Relaxed crystal structures

Mg2MnH7 (P-42m), relaxed in r2SCAN:
{"group": "P-42m", "cell": {"a": 4.652, "c": 6.795}, "sites": [["Mn", "1a", 0, 0, 0], ["Mn", "1b", 0.5, 0.5, 0.5], ["Mg", "4m", 0, 0.5, 0.2818], ["H", "4n", 0.1375, 0.1375, 0.1803], ["H", "4n", 0.2281, 0.2281, 0.9385], ["H", "2h", 0.5, 0.5, 0.2628], ["H", "4n", 0.254, 0.254, 0.5105]]}
